Relaxed crystal structures

RbAlP (P-3m1), relaxed in r2SCAN:
{"group": "P-3m1", "cell": {"a": 3.965, "c": 13.789}, "sites": [["Rb", "2d", "1/3", "2/3", 0.6744], ["Al", "2c", 0, 0, 0.0956], ["P", "2d", "1/3", "2/3", 0.1514]]}
